Relaxed surfaces of Ti4N (C2/m)

Miller indices refer to the conventional cell with roughly a = 10.8 Å, b = 3.0 Å, c = 5.1 Å, beta = 118.4°. A slab's termination, or an adsorbate's site, needn't be the most stable one. Unless it was free, the lattice is the bulk crystal's, which may come from another functional.

A (001) slab (3 N and 12 Ti atoms), relaxed in r2SCAN:
15
Lattice="2.9787 0 0 1.4894 5.3748 0 0 0 26.3272" pbc="T T F"
Ti 2.979 4.787 7.418
Ti 2.979 1.898 7.765
N 2.979 0.017 8.633
Ti 1.489 3.499 9.514
Ti 1.489 0.666 9.919
Ti 2.979 2.306 11.882
Ti 1.489 4.842 12.274
N 1.489 2.96 13.164
Ti 1.489 1.079 14.054
Ti 2.979 3.614 14.446
Ti 1.489 5.254 16.408
Ti 1.489 2.421 16.813
N 1.489 0.529 17.694
Ti 2.979 4.022 18.562
Ti 2.979 1.133 18.909

A (20-1) slab (3 N and 12 Ti atoms), relaxed in r2SCAN with the first 5 atoms held:
15
Lattice="2.9787 0 0 1.4894 5.4064 0 0 0 26.2927" pbc="T T F"
Ti 1.489 5.115 11.848
Ti 2.979 2.755 12.227
Ti 1.489 1.026 14.127
N 2.979 2.464 14.286
Ti 1.489 3.901 14.445
Ti 1.489 2.596 7.463
Ti 2.979 0.265 7.775
Ti 2.979 3.958 9.63
N 2.979 0.002 9.796
Ti 1.489 1.44 9.956
Ti 2.979 2.176 16.344
Ti 2.979 5.213 16.704
Ti 1.489 3.567 18.522
Ti 2.979 0.898 18.864
N 2.979 4.939 18.884

A (111) slab (6 N and 24 Ti atoms), relaxed in r2SCAN:
30
Lattice="5.5773 0 0 -1.5315 5.7292 0 0 0 26.4417" pbc="T T F"
Ti 2.214 2.224 7.496
N 3.235 3.985 7.456
Ti 1.442 4.986 7.474
Ti -0.543 3.028 7.743
Ti 0.193 0.022 7.816
Ti 3.742 1.017 9.627
Ti 3.013 3.941 9.648
N 5.572 0.014 9.83
Ti 1.024 1.8 10.026
Ti 0.272 4.717 9.959
Ti 4.557 2.786 11.949
Ti 3.807 5.715 11.872
N 0.792 1.766 12.087
Ti 2.613 0.762 12.22
Ti 1.816 3.552 12.292
Ti 0.57 1.732 14.149
Ti -0.227 4.522 14.222
N 1.594 3.518 14.355
Ti 3.406 2.498 14.493
Ti 2.625 5.299 14.569
Ti 1.362 3.484 16.416
Ti 2.115 0.567 16.483
N 2.392 5.27 16.612
Ti 4.951 1.343 16.794
Ti 4.222 4.267 16.815
Ti 2.193 5.262 18.626
Ti 2.929 2.256 18.699
Ti 0.173 3.06 18.946
Ti 0.944 0.298 18.968
N 4.728 1.299 18.985
